Relaxed structures from a DFT study of MeSO3H adsorbed on bare θ-TaN(0001), ending in Ta

They can include metastable forms and reference structures, such as a clean host or a free molecule. Learned potentials proposed many of the starting structures, and made any amorphous part.

A slab (CH4N36O3STa48), relaxed in r2SCAN+rVV10 with the first 36 atoms held:
93
Lattice="10.1499 0 0 -5.0749 8.79 0 0 0 30" pbc="T T F"
Ta 0 0 5
Ta 5.075 0 5
Ta 2.537 1.465 5
Ta 7.612 1.465 5
Ta 0 2.93 5
Ta 5.075 2.93 5
Ta -2.537 4.395 5
Ta 2.537 4.395 5
Ta 0 5.86 5
Ta 5.075 5.86 5
Ta -2.537 7.325 5
Ta 2.537 7.325 5
N 3.383 0 6.44
N 8.458 0 6.44
N 0.846 1.465 6.44
N 5.921 1.465 6.44
N -1.692 2.93 6.44
N 3.383 2.93 6.44
N 0.846 4.395 6.44
N 5.921 4.395 6.44
N -1.692 5.86 6.44
N 3.383 5.86 6.44
N -4.229 7.325 6.44
N 0.846 7.325 6.44
Ta 0 0 7.88
Ta 5.075 0 7.88
Ta 2.537 1.465 7.88
Ta 7.612 1.465 7.88
Ta 0 2.93 7.88
Ta 5.075 2.93 7.88
Ta -2.537 4.395 7.88
Ta 2.537 4.395 7.88
Ta 0 5.86 7.88
Ta 5.075 5.86 7.88
Ta -2.537 7.325 7.88
Ta 2.537 7.325 7.88
N 8.458 0.001 9.322
N 0.845 1.464 9.321
N 5.921 1.465 9.323
N 3.383 2.93 9.322
N 8.456 2.932 9.326
N 0.845 4.394 9.322
N 5.923 4.394 9.326
N -1.694 5.856 9.325
N 3.383 5.858 9.322
N 0.845 7.325 9.32
N 5.92 7.324 9.322
N -1.692 8.789 9.321
Ta -0.001 0 10.767
Ta 5.074 0 10.765
Ta 2.538 1.464 10.764
Ta 7.611 1.469 10.771
Ta 0 2.931 10.769
Ta 5.078 2.93 10.772
Ta 2.537 4.395 10.768
Ta 7.61 4.394 10.785
Ta 0 5.859 10.767
Ta 5.077 5.86 10.772
Ta -2.539 7.321 10.768
Ta 2.537 7.326 10.764
N 8.452 0.004 12.174
N 0.85 1.46 12.173
N 5.918 1.463 12.179
N 3.387 2.926 12.175
N 8.455 2.934 12.192
N 0.846 4.393 12.177
N 5.921 4.394 12.196
N -1.697 5.85 12.19
N 3.385 5.86 12.175
N 0.849 7.329 12.17
N 5.917 7.326 12.176
N -1.696 8.784 12.172
Ta 0 0.009 13.644
Ta 7.625 1.439 13.643
Ta 2.537 1.456 13.636
Ta 0.012 2.917 13.633
Ta 5.037 2.925 13.645
Ta 2.547 4.393 13.648
Ta 0.006 5.868 13.623
Ta 5.037 5.867 13.644
Ta -2.525 7.338 13.631
Ta 2.532 7.326 13.636
Ta -0.003 8.776 13.64
Ta -2.53 4.393 13.772
H -0.201 4.401 15.675
O 7.446 4.313 15.873
O -0.401 4.302 16.739
H -1.688 6.781 16.711
S -1.879 4.482 17.104
C -2.035 6.172 17.549
H -3.087 6.358 17.761
O 7.899 3.633 18.178
H -1.421 6.335 18.433

A slab (CH4N36O3STa48), relaxed in r2SCAN+rVV10 with the first 36 atoms held:
93
Lattice="10.1499 0 0 -5.0749 8.79 0 0 0 30" pbc="T T F"
Ta 0 0 5
Ta 5.075 0 5
Ta 2.537 1.465 5
Ta 7.612 1.465 5
Ta 0 2.93 5
Ta 5.075 2.93 5
Ta -2.537 4.395 5
Ta 2.537 4.395 5
Ta 0 5.86 5
Ta 5.075 5.86 5
Ta -2.537 7.325 5
Ta 2.537 7.325 5
N 3.383 0 6.44
N 8.458 0 6.44
N 0.846 1.465 6.44
N 5.921 1.465 6.44
N -1.692 2.93 6.44
N 3.383 2.93 6.44
N 0.846 4.395 6.44
N 5.921 4.395 6.44
N -1.692 5.86 6.44
N 3.383 5.86 6.44
N -4.229 7.325 6.44
N 0.846 7.325 6.44
Ta 0 0 7.88
Ta 5.075 0 7.88
Ta 2.537 1.465 7.88
Ta 7.612 1.465 7.88
Ta 0 2.93 7.88
Ta 5.075 2.93 7.88
Ta -2.537 4.395 7.88
Ta 2.537 4.395 7.88
Ta 0 5.86 7.88
Ta 5.075 5.86 7.88
Ta -2.537 7.325 7.88
Ta 2.537 7.325 7.88
N 3.383 0 9.321
N 8.456 0.003 9.322
N 0.843 1.467 9.322
N 5.923 1.465 9.325
N 3.385 2.929 9.32
N 8.456 2.929 9.331
N 0.843 4.391 9.322
N 5.924 4.393 9.325
N -1.694 5.856 9.322
N 3.383 5.859 9.321
N 0.845 7.324 9.319
N 5.92 7.324 9.319
Ta -0.003 0.005 10.764
Ta 2.538 1.467 10.762
Ta 7.611 1.466 10.784
Ta -0.005 2.929 10.778
Ta 5.084 2.93 10.773
Ta 2.538 4.393 10.762
Ta 7.611 4.393 10.784
Ta -0.003 5.855 10.762
Ta 5.078 5.861 10.767
Ta -2.539 7.324 10.762
Ta 2.536 7.325 10.762
Ta 0.002 8.789 10.766
N 8.451 0 12.178
N 0.848 1.466 12.18
N 5.925 1.455 12.188
N 3.394 2.928 12.172
N 8.452 2.928 12.233
N 0.846 4.391 12.179
N 5.926 4.402 12.19
N -1.698 5.858 12.177
N 3.383 5.859 12.165
N -4.232 7.332 12.168
N 0.844 7.317 12.167
N -1.692 8.787 12.165
Ta 2.543 1.457 13.627
Ta 5.021 2.928 13.64
Ta 2.539 4.395 13.628
Ta 0.015 5.883 13.617
Ta 5.05 5.88 13.644
Ta -2.537 7.344 13.63
Ta 2.538 7.301 13.629
Ta -0.021 8.771 13.642
Ta 5.091 8.759 13.623
Ta 7.611 1.412 13.748
Ta 0.019 2.932 13.67
Ta -2.538 4.447 13.745
O 7.645 1.595 15.828
H 0.711 2.846 15.782
O 7.607 4.259 15.835
S 8.377 2.938 16.017
C -0.052 2.923 16.587
H 0.086 3.856 17.13
H 0.035 2.052 17.234
O 8.029 2.938 17.691
H 7.074 3.04 17.792

A slab (CH4N36O3STa48), relaxed in r2SCAN+rVV10 with the first 36 atoms held:
93
Lattice="10.1499 0 0 -5.0749 8.79 0 0 0 30" pbc="T T F"
Ta 0 0 5
Ta 5.075 0 5
Ta 2.537 1.465 5
Ta 7.612 1.465 5
Ta 0 2.93 5
Ta 5.075 2.93 5
Ta -2.537 4.395 5
Ta 2.537 4.395 5
Ta 0 5.86 5
Ta 5.075 5.86 5
Ta -2.537 7.325 5
Ta 2.537 7.325 5
N 3.383 0 6.44
N 8.458 0 6.44
N 0.846 1.465 6.44
N 5.921 1.465 6.44
N -1.692 2.93 6.44
N 3.383 2.93 6.44
N 0.846 4.395 6.44
N 5.921 4.395 6.44
N -1.692 5.86 6.44
N 3.383 5.86 6.44
N -4.229 7.325 6.44
N 0.846 7.325 6.44
Ta 0 0 7.88
Ta 5.075 0 7.88
Ta 2.537 1.465 7.88
Ta 7.612 1.465 7.88
Ta 0 2.93 7.88
Ta 5.075 2.93 7.88
Ta -2.537 4.395 7.88
Ta 2.537 4.395 7.88
Ta 0 5.86 7.88
Ta 5.075 5.86 7.88
Ta -2.537 7.325 7.88
Ta 2.537 7.325 7.88
N 3.38 0 9.319
N 0.844 1.468 9.324
N 5.92 1.465 9.319
N -1.688 2.932 9.322
N 3.38 2.931 9.326
N 0.846 4.395 9.332
N 5.921 4.393 9.32
N -1.689 5.859 9.326
N 3.38 5.855 9.325
N 0.845 7.322 9.322
N 5.919 7.323 9.317
N 3.383 8.787 9.319
Ta 5.072 0 10.76
Ta 2.535 1.463 10.767
Ta 7.614 1.465 10.759
Ta -0.001 2.934 10.783
Ta 5.075 2.928 10.762
Ta -2.537 4.393 10.769
Ta 2.534 4.396 10.787
Ta 0.003 5.862 10.779
Ta 5.075 5.855 10.762
Ta -2.538 7.326 10.762
Ta 2.539 7.322 10.765
Ta 5.073 8.787 10.757
N 3.377 0.002 12.173
N 0.85 1.452 12.182
N 5.925 1.464 12.168
N 3.388 2.915 12.194
N 8.438 2.927 12.179
N 0.843 4.404 12.243
N 5.918 4.38 12.175
N -1.692 5.86 12.207
N 3.385 5.865 12.212
N -4.232 7.333 12.163
N 0.855 7.336 12.177
N 3.389 8.789 12.172
Ta 0.026 0.011 13.639
Ta 7.581 1.464 13.624
Ta 7.559 4.364 13.635
Ta 5.105 5.887 13.613
Ta -2.545 7.332 13.621
Ta 2.536 7.377 13.636
Ta 0.037 8.777 13.613
Ta 2.554 1.446 13.668
Ta -0.037 2.879 13.677
Ta 5.066 2.913 13.654
Ta 2.564 4.398 13.694
Ta 0.002 5.891 13.672
O 0.846 1.413 14.822
O 3.44 2.889 14.843
O -1.773 5.866 14.956
C 3.509 5.968 15.268
S 0.749 4.386 15.422
H 4.559 6.06 15.677
H 2.982 6.86 15.713
H 3.095 5.131 15.854
H -1.683 5.829 15.915

A slab (CH4N36O3STa48), relaxed in rev-vdW-DF2 with the first 36 atoms held:
93
Lattice="10.1844 0 0 -5.0922 8.8199 0 0 0 30.102" pbc="T T F"
Ta 0 0 5.017
Ta 5.092 0 5.017
Ta 2.546 1.47 5.017
Ta 7.638 1.47 5.017
Ta 0 2.94 5.017
Ta 5.092 2.94 5.017
Ta -2.546 4.41 5.017
Ta 2.546 4.41 5.017
Ta 0 5.88 5.017
Ta 5.092 5.88 5.017
Ta -2.546 7.35 5.017
Ta 2.546 7.35 5.017
N 3.394 0 6.462
N 8.487 0 6.462
N 0.849 1.47 6.462
N 5.941 1.47 6.462
N -1.698 2.94 6.462
N 3.395 2.94 6.462
N 0.849 4.41 6.462
N 5.941 4.41 6.462
N -1.698 5.88 6.462
N 3.394 5.88 6.462
N -4.243 7.35 6.462
N 0.849 7.35 6.462
Ta 0 0 7.907
Ta 5.092 0 7.907
Ta 2.546 1.47 7.907
Ta 7.638 1.47 7.907
Ta 0 2.94 7.907
Ta 5.092 2.94 7.907
Ta -2.546 4.41 7.907
Ta 2.546 4.41 7.907
Ta 0 5.88 7.907
Ta 5.092 5.88 7.907
Ta -2.546 7.35 7.907
Ta 2.546 7.35 7.907
N 3.394 -0.001 9.352
N 8.485 0.001 9.354
N 0.849 1.47 9.352
N 5.941 1.47 9.357
N 3.398 2.939 9.354
N 8.486 2.94 9.358
N 0.848 4.41 9.353
N 5.942 4.408 9.356
N -1.699 5.877 9.355
N 3.393 5.88 9.352
N 0.847 7.348 9.352
N -4.244 7.351 9.351
Ta 0 0.002 10.802
Ta 5.092 0 10.804
Ta 2.548 1.47 10.803
Ta 7.638 1.47 10.812
Ta 0 2.939 10.806
Ta 5.093 2.939 10.811
Ta -2.547 4.409 10.813
Ta 2.546 4.411 10.803
Ta -0.001 5.878 10.805
Ta 5.092 5.881 10.801
Ta -2.547 7.349 10.802
Ta 2.543 7.35 10.803
N 8.483 0.001 12.225
N 0.855 1.467 12.221
N 5.937 1.464 12.226
N -1.693 2.937 12.23
N 3.404 2.94 12.225
N 0.853 4.408 12.22
N 5.934 4.413 12.23
N -1.705 5.873 12.226
N 3.39 5.884 12.214
N 0.844 7.346 12.221
N -4.248 7.357 12.213
N -1.7 8.817 12.216
Ta -0.008 0.022 13.682
Ta 2.564 1.47 13.685
Ta 7.63 1.467 13.708
Ta 0.035 2.93 13.687
Ta 5.116 2.946 13.713
Ta 2.58 4.411 13.681
Ta 7.63 4.406 13.71
Ta -0.009 5.856 13.685
Ta 5.076 5.908 13.67
Ta -2.57 7.346 13.68
Ta 2.528 7.358 13.684
Ta -0.026 8.78 13.685
H -0.843 4.385 14.771
O 6.793 2.929 15.194
S 6.884 2.75 16.864
H 4.943 4.097 17
H 6.469 5.076 16.994
O 6.154 1.547 17.169
O 8.276 2.898 17.199
C 5.968 4.179 17.383
H 5.983 4.163 18.48

A slab (CH4N36O3STa48), relaxed in vdW-DF2 with the first 36 atoms held:
93
Lattice="10.427 0 0 -5.2135 9.03 0 0 0 30.819" pbc="T T F"
Ta 0 0 5.137
Ta 5.214 0 5.137
Ta 2.606 1.505 5.137
Ta 7.82 1.505 5.137
Ta 0 3.01 5.137
Ta 5.214 3.01 5.137
Ta -2.606 4.515 5.137
Ta 2.606 4.515 5.137
Ta 0 6.02 5.137
Ta 5.213 6.02 5.137
Ta -2.606 7.525 5.137
Ta 2.606 7.525 5.137
N 3.475 0 6.616
N 8.689 0 6.616
N 0.869 1.505 6.616
N 6.083 1.505 6.616
N -1.738 3.01 6.616
N 3.475 3.01 6.616
N 0.869 4.515 6.616
N 6.083 4.515 6.616
N -1.738 6.02 6.616
N 3.475 6.02 6.616
N -4.345 7.525 6.616
N 0.869 7.525 6.616
Ta 0 0 8.095
Ta 5.214 0 8.095
Ta 2.606 1.505 8.095
Ta 7.82 1.505 8.095
Ta 0 3.01 8.095
Ta 5.214 3.01 8.095
Ta -2.606 4.515 8.095
Ta 2.606 4.515 8.095
Ta 0 6.02 8.095
Ta 5.213 6.02 8.095
Ta -2.606 7.525 8.095
Ta 2.606 7.525 8.095
N 3.475 -0.001 9.575
N 8.689 0 9.576
N 0.868 1.504 9.575
N 6.082 1.505 9.576
N -1.74 3.012 9.58
N 3.475 3.01 9.576
N 0.868 4.514 9.576
N 6.085 4.514 9.58
N -1.74 6.016 9.579
N 3.475 6.019 9.576
N 0.869 7.525 9.575
N 6.082 7.524 9.576
Ta -0.001 0 11.061
Ta 5.213 0 11.06
Ta 2.607 1.504 11.059
Ta 7.819 1.509 11.065
Ta 0 3.012 11.063
Ta 5.217 3.01 11.066
Ta 2.606 4.515 11.062
Ta 7.818 4.514 11.081
Ta -0.001 6.019 11.062
Ta 5.216 6.02 11.066
Ta -2.608 7.521 11.062
Ta 2.607 7.526 11.059
N 8.684 0.003 12.498
N 0.871 1.5 12.496
N 6.08 1.502 12.501
N -1.743 3.017 12.519
N 3.479 3.007 12.499
N 0.868 4.513 12.502
N 6.086 4.513 12.521
N -1.745 6.007 12.518
N 3.477 6.019 12.5
N 0.87 7.528 12.495
N 6.079 7.525 12.499
N -1.741 9.025 12.496
Ta 0.001 0.004 14.02
Ta 2.605 1.497 14.014
Ta 7.833 1.477 14.016
Ta 0.011 2.991 14.007
Ta 5.176 3.006 14.017
Ta 2.611 4.512 14.025
Ta 0.008 6.031 14.001
Ta 5.177 6.024 14.016
Ta -2.595 7.543 14.005
Ta 2.601 7.526 14.013
Ta -0.001 9.02 14.018
Ta -2.598 4.514 14.148
H -0.197 4.516 16.324
O 7.668 4.45 16.365
O -0.423 4.414 17.333
H -1.737 6.955 17.273
S -1.977 4.616 17.637
C -2.109 6.352 18.103
H -3.163 6.549 18.291
O 8.062 3.765 18.734
H -1.511 6.494 19

A slab (CH4N36O3STa48), relaxed in rev-vdW-DF2 with the first 36 atoms held:
93
Lattice="10.1844 0 0 -5.0922 8.8199 0 0 0 30.102" pbc="T T F"
Ta 0 0 5.017
Ta 5.092 0 5.017
Ta 2.546 1.47 5.017
Ta 7.638 1.47 5.017
Ta 0 2.94 5.017
Ta 5.092 2.94 5.017
Ta -2.546 4.41 5.017
Ta 2.546 4.41 5.017
Ta 0 5.88 5.017
Ta 5.092 5.88 5.017
Ta -2.546 7.35 5.017
Ta 2.546 7.35 5.017
N 3.394 0 6.462
N 8.487 0 6.462
N 0.849 1.47 6.462
N 5.941 1.47 6.462
N -1.698 2.94 6.462
N 3.395 2.94 6.462
N 0.849 4.41 6.462
N 5.941 4.41 6.462
N -1.698 5.88 6.462
N 3.394 5.88 6.462
N -4.243 7.35 6.462
N 0.849 7.35 6.462
Ta 0 0 7.907
Ta 5.092 0 7.907
Ta 2.546 1.47 7.907
Ta 7.638 1.47 7.907
Ta 0 2.94 7.907
Ta 5.092 2.94 7.907
Ta -2.546 4.41 7.907
Ta 2.546 4.41 7.907
Ta 0 5.88 7.907
Ta 5.092 5.88 7.907
Ta -2.546 7.35 7.907
Ta 2.546 7.35 7.907
N 5.94 7.348 9.349
N 3.392 0 9.351
N 0.847 1.473 9.355
N 5.94 1.47 9.352
N -1.694 2.942 9.355
N 3.392 2.942 9.357
N 0.848 4.41 9.363
N 5.942 4.408 9.351
N -1.694 5.879 9.358
N 3.392 5.875 9.357
N 0.848 7.347 9.354
N 3.394 8.817 9.352
Ta 5.089 0 10.798
Ta 2.544 1.468 10.802
Ta 7.64 1.469 10.797
Ta -0.002 2.944 10.818
Ta 5.093 2.938 10.797
Ta -2.545 4.409 10.806
Ta 2.543 4.411 10.823
Ta 0.003 5.882 10.814
Ta 5.092 5.874 10.799
Ta 2.547 7.347 10.802
Ta -2.546 7.351 10.798
Ta 5.09 8.817 10.794
N 3.388 0.003 12.216
N 0.854 1.459 12.222
N 5.944 1.47 12.211
N 3.398 2.925 12.234
N 8.469 2.938 12.221
N 5.938 4.395 12.218
N -1.697 5.879 12.247
N -4.247 7.358 12.206
N 0.857 7.359 12.221
N 3.402 8.818 12.216
N 0.846 4.418 12.283
N 3.396 5.883 12.253
Ta 0.025 0.01 13.681
Ta 2.563 1.455 13.707
Ta 7.605 1.469 13.671
Ta -0.035 2.89 13.715
Ta 5.085 2.924 13.694
Ta 2.572 4.413 13.735
Ta 7.586 4.375 13.679
Ta 0 5.909 13.713
Ta 5.121 5.907 13.657
Ta -2.553 7.359 13.664
Ta 2.542 7.399 13.68
Ta 0.034 8.806 13.661
O 0.844 1.411 14.877
O 3.458 2.895 14.897
O -1.779 5.887 15.01
C 3.516 5.981 15.316
S 0.752 4.401 15.472
H 4.576 6.074 15.725
H 2.987 6.885 15.761
H 3.099 5.144 15.915
H -1.691 5.854 15.98

A slab (CH4N36O3STa48), relaxed in vdW-DF2 with the first 36 atoms held:
93
Lattice="10.427 0 0 -5.2135 9.03 0 0 0 30.819" pbc="T T F"
Ta 0 0 5.137
Ta 5.214 0 5.137
Ta 2.606 1.505 5.137
Ta 7.82 1.505 5.137
Ta 0 3.01 5.137
Ta 5.214 3.01 5.137
Ta -2.606 4.515 5.137
Ta 2.606 4.515 5.137
Ta 0 6.02 5.137
Ta 5.213 6.02 5.137
Ta -2.606 7.525 5.137
Ta 2.606 7.525 5.137
N 3.475 0 6.616
N 8.689 0 6.616
N 0.869 1.505 6.616
N 6.083 1.505 6.616
N -1.738 3.01 6.616
N 3.475 3.01 6.616
N 0.869 4.515 6.616
N 6.083 4.515 6.616
N -1.738 6.02 6.616
N 3.475 6.02 6.616
N -4.345 7.525 6.616
N 0.869 7.525 6.616
Ta 0 0 8.095
Ta 5.214 0 8.095
Ta 2.606 1.505 8.095
Ta 7.82 1.505 8.095
Ta 0 3.01 8.095
Ta 5.214 3.01 8.095
Ta -2.606 4.515 8.095
Ta 2.606 4.515 8.095
Ta 0 6.02 8.095
Ta 5.213 6.02 8.095
Ta -2.606 7.525 8.095
Ta 2.606 7.525 8.095
N 3.473 0 9.573
N 0.867 1.508 9.578
N 6.082 1.505 9.573
N -1.734 3.013 9.577
N 3.472 3.011 9.58
N 0.869 4.516 9.587
N 6.083 4.513 9.574
N -1.734 6.019 9.581
N 3.473 6.015 9.58
N 0.869 7.522 9.577
N 6.081 7.522 9.571
N 3.475 9.027 9.574
Ta 5.21 0.001 11.055
Ta 2.603 1.504 11.06
Ta 7.823 1.505 11.054
Ta -0.002 3.015 11.078
Ta 5.215 3.009 11.054
Ta -2.604 4.515 11.065
Ta 2.604 4.516 11.083
Ta 0.003 6.024 11.075
Ta 5.214 6.013 11.057
Ta -2.607 7.527 11.056
Ta 2.608 7.521 11.061
Ta 5.21 9.026 11.05
N 3.463 0.004 12.499
N 0.87 1.493 12.51
N 6.088 1.507 12.491
N 3.478 2.994 12.523
N 8.671 3.01 12.506
N 6.083 4.5 12.503
N -1.734 6.024 12.539
N 3.479 6.022 12.543
N 0.88 7.537 12.506
N 6.077 7.531 12.491
N 3.48 9.024 12.499
N 0.868 4.527 12.582
Ta 0.027 0.011 14.009
Ta 2.631 1.48 14.041
Ta 7.783 1.505 13.997
Ta 5.209 2.99 14.026
Ta 7.753 4.473 14.01
Ta 5.243 6.053 13.99
Ta -2.617 7.539 13.992
Ta 2.604 7.586 14.014
Ta 0.043 9.013 13.987
Ta -0.044 2.96 14.055
Ta 2.636 4.521 14.068
Ta 0.008 6.054 14.051
O 0.867 1.442 15.216
O 3.546 2.966 15.237
O -1.83 6.027 15.367
C 3.63 6.144 15.749
S 0.775 4.51 15.838
H 4.678 6.254 16.131
H 3.106 7.042 16.163
H 3.227 5.313 16.337
H -1.758 6.004 16.335

A slab (N36Ta48), relaxed in rev-vdW-DF2 with the first 36 atoms held:
84
Lattice="10.1844 0 0 -5.0922 8.8199 0 0 0 30.102" pbc="T T F"
Ta 0 0 5.017
Ta 5.092 0 5.017
Ta 2.546 1.47 5.017
Ta 7.638 1.47 5.017
Ta 0 2.94 5.017
Ta 5.092 2.94 5.017
Ta -2.546 4.41 5.017
Ta 2.546 4.41 5.017
Ta 0 5.88 5.017
Ta 5.092 5.88 5.017
Ta -2.546 7.35 5.017
Ta 2.546 7.35 5.017
N 3.394 0 6.462
N 8.487 0 6.462
N 0.849 1.47 6.462
N 5.941 1.47 6.462
N -1.698 2.94 6.462
N 3.395 2.94 6.462
N 0.849 4.41 6.462
N 5.941 4.41 6.462
N -1.698 5.88 6.462
N 3.394 5.88 6.462
N -4.243 7.35 6.462
N 0.849 7.35 6.462
Ta 0 0 7.907
Ta 5.092 0 7.907
Ta 2.546 1.47 7.907
Ta 7.638 1.47 7.907
Ta 0 2.94 7.907
Ta 5.092 2.94 7.907
Ta -2.546 4.41 7.907
Ta 2.546 4.41 7.907
Ta 0 5.88 7.907
Ta 5.092 5.88 7.907
Ta -2.546 7.35 7.907
Ta 2.546 7.35 7.907
N 3.394 -0.001 9.355
N 8.487 -0.001 9.355
N 0.848 1.469 9.355
N 5.94 1.469 9.355
N -1.698 2.939 9.355
N 3.394 2.939 9.355
N 0.848 4.409 9.355
N 5.941 4.41 9.355
N -1.698 5.879 9.355
N 3.394 5.88 9.354
N -4.244 7.349 9.354
N 0.848 7.349 9.355
Ta 0 0 10.806
Ta 5.092 0 10.806
Ta 2.546 1.47 10.806
Ta 7.638 1.47 10.806
Ta 0 2.94 10.806
Ta 5.092 2.94 10.806
Ta -2.546 4.41 10.806
Ta 2.546 4.41 10.806
Ta 0 5.88 10.806
Ta 5.092 5.88 10.806
Ta 2.546 7.35 10.806
Ta -2.546 7.35 10.806
N 0.848 1.469 12.221
N 5.94 1.469 12.221
N 3.394 2.939 12.221
N 8.486 2.939 12.221
N 0.848 4.409 12.221
N 5.94 4.409 12.221
N -1.698 5.879 12.221
N 3.394 5.879 12.221
N 0.848 7.349 12.221
N 5.94 7.349 12.221
N -1.698 8.819 12.221
N 3.394 8.819 12.221
Ta 2.545 1.468 13.688
Ta 7.637 1.468 13.688
Ta -0.001 2.938 13.688
Ta 5.091 2.938 13.688
Ta 2.545 4.408 13.688
Ta 7.637 4.407 13.688
Ta -0.002 5.878 13.688
Ta 5.091 5.878 13.688
Ta -2.547 7.348 13.688
Ta 2.545 7.348 13.688
Ta -0.001 8.818 13.688
Ta 5.091 8.818 13.688
